Relaxed structures from a DFT study of an O vacancy holding one H in amorphous In-Ga oxide (In:Ga = 1:2)

They can include metastable forms and reference structures, such as a clean host or a free molecule. Learned potentials proposed many of the starting structures, and made any amorphous part.

A periodic cell (Ga48HIn24O107, charge +1), relaxed in HSE06:
180
Lattice="13.0232 0 0 0 13.0232 0 0 0 13.0232" pbc="T T T"
O 2.247 10.705 0.046
In 12.737 0.446 0.13
O 10.97 7.057 0.066
O 9.048 3.429 0.284
Ga 11.426 10.537 0.415
O 0.417 2.374 0.597
O 0.494 7.793 0.563
Ga 9.411 8.05 0.554
O 9.696 9.953 0.553
O 2.939 1.288 0.655
O 8.539 6.279 0.749
Ga 2.829 12.426 0.74
In 10.369 5.124 0.922
Ga 7.361 3.411 0.975
In 2.33 8.761 1.013
O 9.015 12.467 1.062
O 11.021 1.4 1.241
O 6.62 1.757 1.338
Ga 0.53 6.176 1.393
In 3.549 4.87 1.493
O 6.937 9.557 1.528
In 5.176 10.702 1.623
O 1.02 12.789 1.616
In 5.935 7.639 1.69
Ga 8.271 10.845 1.724
Ga 11.801 3.051 2.041
O 5.307 5.635 2.017
O 4.26 8.831 1.979
O 6.632 12.183 1.998
Ga 1.625 1.727 2.106
O 11.873 10.758 2.124
O 2.18 6.233 2.251
O 3.632 11.846 2.273
O 9.435 8.303 2.458
In 10.027 0.106 2.745
O 2.609 3.45 2.703
O 7.672 4.064 2.724
O 12.696 5.299 2.799
O 1.843 9.485 2.864
Ga 6.7 0.768 2.968
O 0.119 2.333 3.105
In 0.639 11.201 3.098
O 9.992 5.651 3.216
O 6.947 6.96 3.385
O 2.669 1.009 3.492
Ga 6.258 5.058 3.49
In 10.686 9.631 3.514
O 9.046 11.059 3.468
O 10.598 2.801 3.586
Ga 8.775 7.04 3.551
O 8.362 0.928 3.764
Ga 3.862 2.331 3.792
Ga 9.238 3.982 3.781
In 1.503 4.955 3.934
O 5.059 3.699 3.98
O 11.783 7.961 4.034
O 5.223 0.889 4.074
Ga 11.655 6.173 4.122
Ga 3.251 9.213 4.093
Ga 3.511 12.411 4.064
O 11.431 12.954 4.272
O 4.411 10.682 4.445
O 12.43 10.322 4.649
O 1.856 11.736 4.613
In 12.196 1.886 4.903
O 4.38 7.939 4.966
O 0.425 6.438 5.164
Ga 0.093 8.57 5.255
O 8.669 4.372 5.428
O 2.931 5.308 5.37
O 6.151 5.409 5.396
O 8.606 7.268 5.361
O 1.915 8.738 5.399
In 6.398 7.587 5.486
O 0.447 3.802 5.577
Ga 11.346 11.6 5.645
O 3.473 2.562 5.654
Ga 4.483 4.429 5.693
O 10.124 9.893 5.707
In 8.255 10.965 5.66
In 8.943 1.238 5.776
O 11.041 5.582 5.856
O 6.687 9.668 5.914
O 0.753 1.267 6.119
Ga 5.107 10.983 6.131
O 7.222 2.164 6.216
O 3.799 12.601 6.169
In 5.269 1.267 6.318
In 2.946 7.193 6.346
O 9.643 12.374 6.339
O 10.745 1.988 6.447
Ga 1.78 2.724 6.377
O 6.454 12.314 6.358
Ga 7.136 4.007 6.5
Ga 12.755 5.306 6.466
In 1.68 12.513 6.492
Ga 9.303 6.002 6.55
O 12.758 11.698 6.818
O 12.397 8.348 7.04
O 5.321 3.601 7.151
Ga 10.615 8.879 7.193
O 4.148 6.019 7.582
O 6.535 7.599 7.626
O 8.098 5.063 7.72
O 9.681 7.436 7.844
O 4.906 10.053 7.815
O 7.877 10.913 7.992
O 2.189 3.133 8.095
O 0.346 5.619 8.109
O 2.268 8.318 8.148
Ga 6.763 9.386 8.08
Ga 11.092 1.682 8.217
O 5.582 0.946 8.331
Ga 6.676 12.417 8.342
O 10.634 10.269 8.413
Ga 12.653 11.961 8.593
Ga 5.432 6.675 8.736
In 0.388 7.652 8.746
O 1.25 12.908 8.655
O 12.364 2.93 8.783
In 3.941 4.168 8.75
Ga 9.501 11.764 8.783
O 11.13 12.957 8.824
Ga 3.589 9.296 8.928
O 8.271 0.183 8.972
Ga 0.918 4.052 9.14
O 9.822 2.443 9.351
Ga 8.515 4.657 9.453
O 12.974 10.479 9.658
O 10.199 5.179 9.828
O 4.608 7.974 9.8
O 7.518 9.016 9.758
O 2.371 5.008 9.875
O 5.412 5.247 9.867
In 9.149 7.576 9.928
O 5.625 12.005 9.924
O 7.512 3.258 10.035
Ga 5.091 0.904 10.083
Ga 11.139 3.659 10.055
Ga 1.637 0.768 10.197
Ga 8.273 1.557 10.211
Ga 11.239 9.999 10.252
O 3.092 10.424 10.315
O 4.588 2.822 10.416
O 11.091 8.18 10.396
O 7.839 6.067 10.517
O 12.775 4.648 10.607
O 9.812 11.129 10.606
H 12.803 5.628 10.676
O 3.386 0.564 10.772
O 0.517 7.191 10.774
O 1.341 2.527 10.892
Ga 6.029 3.861 10.942
Ga 4.577 11.198 11.173
O 6.531 1.221 11.27
In 1.206 10.75 11.302
Ga 7.384 9.713 11.476
O 0.797 12.787 11.495
In 2.186 5.981 11.618
Ga 4.755 8.031 11.629
O 9.165 0.903 11.74
O 11.456 2.801 11.739
O 5.508 9.697 11.827
In 3.188 2.435 11.988
Ga 12.301 7.821 12.038
O 8.394 8.242 12.014
O 12.368 9.727 12.074
Ga 0.163 3.478 12.157
O 7.659 11.397 12.188
Ga 9.435 12.102 12.186
Ga 7.429 6.172 12.3
O 3.13 7.658 12.375
O 3.423 4.408 12.564
O 6.588 4.395 12.61
O 11.291 12.153 12.593
O 5.905 7.11 12.686
Ga 10.101 2.07 12.777
O 4.668 12.057 12.838
O 0.739 5.09 12.933
In 6.614 0.072 12.985

A periodic cell (Ga48HIn24O107, charge +1), relaxed in r2SCAN:
180
Lattice="13.0232 0 0 0 13.0232 0 0 0 13.0232" pbc="T T T"
In 6.579 0.149 0.057
Ga 9.698 1.583 0.118
O 10.942 7.232 0.085
O 2.158 10.577 0.071
O 0.591 7.481 0.215
Ga 11.305 10.725 0.397
O 0.353 2.501 0.535
Ga 9.346 8.119 0.546
O 9.59 10.098 0.598
O 2.847 1.136 0.701
O 9.093 3.198 0.652
O 8.554 6.306 0.684
Ga 2.7 12.29 0.749
In 10.363 5.139 0.752
O 8.929 12.958 0.957
Ga 7.333 3.449 1.061
In 2.285 8.65 1.073
In 3.545 4.825 1.201
Ga 0.661 6.008 1.295
O 11.138 1.343 1.358
O 6.537 1.819 1.478
O 6.835 9.544 1.548
Ga 8.143 10.897 1.635
O 0.903 12.786 1.558
In 5.862 7.614 1.72
In 5.107 10.714 1.684
Ga 11.878 3.063 2.011
O 5.234 5.616 2.022
O 6.654 12.181 2.049
Ga 1.63 1.676 2.102
O 4.173 8.813 2.144
O 11.677 11.05 2.131
O 2.251 6.292 2.218
O 3.472 11.749 2.315
O 9.329 8.347 2.442
O 2.666 3.453 2.602
O 12.748 5.164 2.662
In 10.098 0.014 2.771
O 7.642 4.124 2.798
O 1.668 9.426 2.862
Ga 6.757 0.803 3.048
O 0.183 2.326 3.093
O 10.015 5.663 3.132
In 0.586 11.248 3.052
O 6.927 6.939 3.394
In 10.635 9.643 3.45
O 9.004 11.135 3.358
O 2.661 1.012 3.522
Ga 6.19 5.07 3.52
Ga 8.765 7.015 3.519
O 10.695 2.932 3.562
O 8.435 0.915 3.831
Ga 3.853 2.358 3.779
Ga 9.25 4.011 3.767
O 11.84 7.962 3.779
In 1.607 4.958 3.879
Ga 11.691 6.161 3.988
Ga 3.274 9.155 4.009
O 5.222 0.905 4.077
O 5.063 3.691 4.075
Ga 3.469 12.399 4.082
O 4.401 10.665 4.41
O 11.428 12.992 4.383
O 12.395 10.318 4.58
O 1.79 11.751 4.607
In 12.218 1.956 4.893
O 0.416 6.446 5.006
O 4.428 7.929 4.974
Ga 0.136 8.556 5.047
O 8.649 7.251 5.346
O 1.947 8.704 5.332
O 2.929 5.322 5.419
O 0.437 3.857 5.55
O 8.706 4.362 5.45
O 6.174 5.406 5.455
In 6.437 7.557 5.512
O 10.059 9.901 5.593
In 8.209 11.022 5.576
O 3.422 2.571 5.674
Ga 11.398 11.581 5.661
In 8.991 1.244 5.846
Ga 4.485 4.438 5.774
O 11.068 5.64 5.773
O 6.692 9.638 5.921
Ga 5.112 10.988 6.087
O 3.807 12.591 6.124
O 0.702 1.321 6.229
O 6.496 12.304 6.22
In 5.274 1.311 6.272
O 7.254 2.159 6.261
O 10.779 2.076 6.449
Ga 1.744 2.797 6.42
Ga 12.777 5.401 6.41
In 3.023 7.224 6.372
Ga 9.333 5.948 6.53
O 9.691 12.344 6.457
In 1.69 12.558 6.483
Ga 7.158 4.001 6.552
O 12.358 8.385 6.831
O 12.801 11.656 6.838
Ga 10.56 8.85 7.058
O 5.335 3.561 7.182
O 4.204 6.011 7.627
O 6.562 7.572 7.674
O 8.193 4.992 7.795
O 9.719 7.398 7.826
O 4.946 10.142 7.838
O 7.877 10.929 7.929
Ga 6.76 9.391 8.03
O 2.054 3.392 8.092
O 0.227 5.81 8.11
O 2.316 8.398 8.081
O 5.506 0.76 8.239
Ga 11.22 1.799 8.193
O 10.602 10.26 8.275
Ga 6.704 12.372 8.311
Ga 9.546 11.859 8.495
In 0.345 7.923 8.588
Ga 12.706 12.033 8.602
O 1.321 12.915 8.658
O 11.189 0.028 8.797
O 8.297 0.291 8.777
In 3.861 4.211 8.807
Ga 5.51 6.613 8.837
O 12.374 3.067 8.881
Ga 3.639 9.319 8.93
Ga 0.793 4.311 9.182
O 9.913 2.557 9.294
Ga 8.425 4.635 9.602
O 12.898 10.485 9.612
O 7.471 9.098 9.738
O 4.597 7.952 9.799
In 9.06 7.647 9.879
Ga 5.14 0.906 10.004
Ga 8.46 1.679 9.975
O 2.277 5.128 9.998
O 5.334 5.207 10
O 4.491 2.698 10.105
O 7.383 3.174 10.08
Ga 11.127 10.063 10.114
O 5.899 12.084 10.094
Ga 1.775 0.598 10.272
Ga 11.195 3.666 10.299
O 3.09 10.427 10.3
O 10.04 5.062 10.359
O 7.681 6.191 10.398
O 11.006 8.249 10.356
O 9.693 11.198 10.412
O 0.6 7.881 10.646
O 3.525 0.174 10.737
O 12.825 4.495 10.942
O 1.75 2.301 11.018
Ga 5.779 3.746 11.157
Ga 4.515 11.365 11.159
In 1.16 10.544 11.287
In 1.9 6.448 11.456
Ga 7.3 9.77 11.46
O 0.789 12.649 11.493
O 8.755 0.892 11.63
Ga 4.787 8.078 11.62
O 5.817 1.481 11.727
O 11.164 2.383 11.848
O 5.453 9.775 11.774
Ga 12.164 7.935 11.935
O 8.375 8.337 11.988
Ga 9.296 12.129 11.963
In 3.662 2.009 12.088
Ga 0.843 3.495 12.084
Ga 7.421 6.181 12.246
O 12.26 9.816 12.154
O 3.211 7.68 12.446
O 7.631 11.368 12.39
H 11.463 3.007 12.533
O 4.253 3.91 12.529
O 11.104 12.296 12.476
O 6.877 4.388 12.553
O 5.913 7.135 12.692
O 4.614 12.009 12.945
In 12.682 0.547 13.01
O 1.595 4.942 13.012

A periodic cell (Ga48HIn24O107, charge +1), relaxed in HSE06:
180
Lattice="13.0232 0 0 0 13.0232 0 0 0 13.0232" pbc="T T T"
In 6.588 0.138 0.046
In 12.68 0.532 0.02
Ga 9.7 1.583 0.12
O 10.956 7.233 0.092
O 2.193 10.609 0.052
O 0.615 7.466 0.219
Ga 11.317 10.7 0.41
O 0.342 2.482 0.531
Ga 9.356 8.112 0.542
O 9.097 3.196 0.642
O 9.594 10.092 0.589
O 2.83 1.138 0.691
O 8.579 6.298 0.672
In 10.378 5.141 0.751
Ga 2.707 12.301 0.775
In 2.282 8.688 1.03
O 8.949 12.943 0.951
Ga 7.344 3.447 1.054
In 3.556 4.797 1.223
Ga 0.688 6.003 1.302
O 11.129 1.332 1.366
O 6.565 1.808 1.461
O 6.829 9.545 1.548
In 5.119 10.719 1.646
Ga 8.15 10.88 1.644
O 0.907 12.766 1.572
In 5.846 7.618 1.724
Ga 11.859 3.049 2.011
O 5.228 5.628 2.026
O 6.666 12.177 2.032
Ga 1.636 1.68 2.113
O 4.17 8.826 2.113
O 11.673 11.026 2.148
O 2.272 6.25 2.229
O 3.516 11.76 2.317
O 9.34 8.352 2.442
O 2.662 3.439 2.615
O 12.762 5.192 2.675
O 7.643 4.127 2.792
O 1.688 9.444 2.827
In 10.089 13.02 2.771
Ga 6.765 0.799 3.031
O 0.169 2.311 3.083
O 10.013 5.677 3.144
In 0.572 11.227 3.062
O 6.929 6.95 3.384
O 9.004 11.124 3.361
O 2.685 1.004 3.51
Ga 6.195 5.077 3.512
Ga 8.763 7.026 3.52
In 10.631 9.641 3.468
O 10.692 2.943 3.566
O 8.438 0.904 3.823
Ga 3.865 2.351 3.788
Ga 9.252 4.028 3.765
O 11.824 7.966 3.824
In 1.61 4.969 3.884
Ga 11.693 6.164 3.993
Ga 3.272 9.148 3.987
O 5.253 0.931 4.082
O 5.052 3.708 4.058
Ga 3.448 12.381 4.088
O 4.367 10.654 4.434
O 11.407 12.991 4.386
O 12.389 10.314 4.598
O 1.763 11.766 4.602
In 12.221 1.944 4.883
O 0.405 6.433 5.022
O 4.433 7.928 4.958
Ga 0.122 8.549 5.079
O 8.637 7.248 5.346
O 1.941 8.671 5.296
O 8.696 4.37 5.444
O 2.932 5.32 5.418
O 6.171 5.414 5.443
O 0.451 3.843 5.538
In 6.437 7.559 5.511
O 10.057 9.907 5.604
In 8.203 11.013 5.604
O 3.436 2.567 5.675
Ga 11.391 11.586 5.668
In 8.991 1.249 5.822
Ga 4.491 4.435 5.758
O 11.061 5.633 5.777
O 6.689 9.638 5.923
Ga 5.099 10.984 6.092
O 3.79 12.594 6.112
O 0.716 1.326 6.204
O 6.48 12.291 6.23
In 5.288 1.304 6.264
O 7.264 2.158 6.265
In 3.039 7.223 6.346
O 10.778 2.064 6.43
Ga 1.759 2.795 6.417
Ga 12.766 5.363 6.398
O 9.666 12.351 6.448
Ga 9.329 5.95 6.531
In 1.681 12.566 6.478
Ga 7.16 4.003 6.552
O 12.797 11.676 6.843
O 12.364 8.387 6.864
Ga 10.564 8.853 7.067
O 5.341 3.58 7.171
O 4.179 6.016 7.629
O 6.541 7.583 7.672
O 8.206 4.985 7.794
O 9.715 7.411 7.834
O 4.93 10.134 7.834
O 7.862 10.934 7.934
Ga 6.745 9.397 8.039
O 2.068 3.383 8.092
O 0.22 5.761 8.094
O 2.318 8.392 8.06
O 5.495 0.768 8.23
Ga 11.203 1.809 8.18
O 10.591 10.28 8.258
Ga 6.693 12.38 8.312
Ga 9.532 11.882 8.494
In 0.385 7.833 8.568
Ga 12.701 12.061 8.605
O 1.313 12.941 8.66
O 11.176 0.039 8.766
O 8.278 0.294 8.793
In 3.864 4.215 8.81
Ga 5.478 6.626 8.824
O 12.376 3.046 8.879
Ga 3.622 9.324 8.932
Ga 0.802 4.286 9.188
O 9.911 2.549 9.294
Ga 8.445 4.636 9.604
O 7.474 9.107 9.742
O 12.868 10.55 9.662
O 4.593 7.968 9.798
In 9.046 7.663 9.884
Ga 5.13 0.91 9.996
Ga 8.463 1.68 9.988
O 2.274 5.147 9.982
O 5.343 5.218 9.986
O 4.512 2.715 10.111
O 7.4 3.183 10.101
Ga 11.104 10.087 10.073
O 5.867 12.084 10.071
Ga 1.776 0.63 10.269
Ga 11.206 3.645 10.301
O 10.065 5.044 10.343
O 3.068 10.438 10.296
O 7.717 6.185 10.417
O 10.945 8.313 10.425
O 9.703 11.236 10.402
O 0.532 7.781 10.616
O 3.518 0.188 10.732
O 12.842 4.455 10.938
O 1.786 2.323 11.02
Ga 5.786 3.766 11.153
Ga 4.503 11.369 11.154
In 1.148 10.623 11.303
In 1.883 6.431 11.465
Ga 7.29 9.767 11.47
O 0.785 12.701 11.499
O 8.768 0.887 11.636
Ga 4.779 8.079 11.619
O 5.814 1.456 11.72
O 5.444 9.777 11.765
O 11.159 2.377 11.852
Ga 12.166 7.947 11.941
O 8.344 8.331 12.01
Ga 9.311 12.126 11.976
In 3.683 2.001 12.094
Ga 0.852 3.479 12.097
O 12.357 9.798 12.239
Ga 7.421 6.193 12.255
O 3.187 7.699 12.41
O 7.636 11.371 12.372
H 11.474 2.99 12.533
O 11.124 12.269 12.491
O 4.261 3.891 12.554
O 6.869 4.4 12.562
O 5.904 7.141 12.699
O 4.629 12.013 12.937
O 1.6 4.931 13.013
